Relaxed surfaces of PdTa6NbSe (P4/nmm)

Miller indices refer to the conventional cell with roughly a = 3.3 Å, c = 29.4 Å. A slab's termination, or an adsorbate's site, needn't be the most stable one. Unless it was free, the lattice is the bulk crystal's, which may come from another functional.

A (001) slab (2 Nb, 2 Pd, 2 Se and 12 Ta atoms), relaxed in RPBE:
18
Lattice="3.3204 0 0 0 3.3204 0 0 0 41.473" pbc="T T F"
Se 0.83 0.83 7.153
Ta 2.49 2.49 8.461
Ta 0.83 0.83 10.124
Ta 2.49 2.49 11.756
Nb 0.83 0.83 13.451
Ta 2.49 2.49 15.128
Ta 0.83 0.83 16.776
Ta 2.49 2.49 18.492
Pd 0.83 0.83 19.911
Pd 2.49 2.49 21.562
Ta 0.83 0.83 22.981
Ta 2.49 2.49 24.697
Ta 0.83 0.83 26.345
Nb 2.49 2.49 28.022
Ta 0.83 0.83 29.717
Ta 2.49 2.49 31.35
Ta 0.83 0.83 33.012
Se 2.49 2.49 34.32

A (001) slab with H added as an adsorbate (1 H, 8 Nb, 8 Pd, 8 Se and 48 Ta atoms), relaxed in RPBE with the first 60 atoms held:
73
Lattice="6.6407 0 0 0 6.6407 0 0 0 41.473" pbc="T T F"
Se 0.83 0.83 5.903
Se 4.15 0.83 5.903
Se 0.83 4.15 5.903
Se 4.15 4.15 5.903
Ta 2.49 2.49 7.211
Ta 5.811 2.49 7.211
Ta 2.49 5.811 7.211
Ta 5.811 5.811 7.211
Ta 0.83 0.83 8.874
Ta 4.15 0.83 8.874
Ta 0.83 4.15 8.874
Ta 4.15 4.15 8.874
Ta 2.49 2.49 10.506
Ta 5.811 2.49 10.506
Ta 2.49 5.811 10.506
Ta 5.811 5.811 10.506
Nb 0.83 0.83 12.201
Nb 4.15 0.83 12.201
Nb 0.83 4.15 12.201
Nb 4.15 4.15 12.201
Ta 2.49 2.49 13.878
Ta 5.811 2.49 13.878
Ta 2.49 5.811 13.878
Ta 5.811 5.811 13.878
Ta 0.83 0.83 15.526
Ta 4.15 0.83 15.526
Ta 0.83 4.15 15.526
Ta 4.15 4.15 15.526
Ta 2.49 2.49 17.242
Ta 5.811 2.49 17.242
Ta 2.49 5.811 17.242
Ta 5.811 5.811 17.242
Pd 0.83 0.83 18.661
Pd 4.15 0.83 18.661
Pd 0.83 4.15 18.661
Pd 4.15 4.15 18.661
Pd 2.49 2.49 20.312
Pd 5.811 2.49 20.312
Pd 2.49 5.811 20.312
Pd 5.811 5.811 20.312
Ta 0.83 0.83 21.731
Ta 4.15 0.83 21.731
Ta 0.83 4.15 21.731
Ta 4.15 4.15 21.731
Ta 2.49 2.49 23.447
Ta 5.811 2.49 23.447
Ta 2.49 5.811 23.447
Ta 5.811 5.811 23.447
Ta 0.83 0.83 25.095
Ta 4.15 0.83 25.095
Ta 0.83 4.15 25.095
Ta 4.15 4.15 25.095
Nb 2.49 2.49 26.772
Nb 5.811 2.49 26.772
Nb 2.49 5.811 26.772
Nb 5.811 5.811 26.772
Ta 0.83 0.83 28.467
Ta 4.15 0.83 28.467
Ta 0.83 4.15 28.467
Ta 4.15 4.15 28.467
Ta 2.483 2.483 30.102
Ta 5.818 2.483 30.102
Ta 2.483 5.818 30.102
Ta 5.818 5.818 30.102
Ta 4.15 4.15 31.697
Ta 4.15 0.83 31.781
Ta 0.83 4.15 31.781
Ta 0.83 0.83 31.968
Se 2.525 2.525 33.067
Se 5.776 2.525 33.067
Se 2.525 5.776 33.067
Se 5.776 5.776 33.067
H 0.83 0.83 33.773
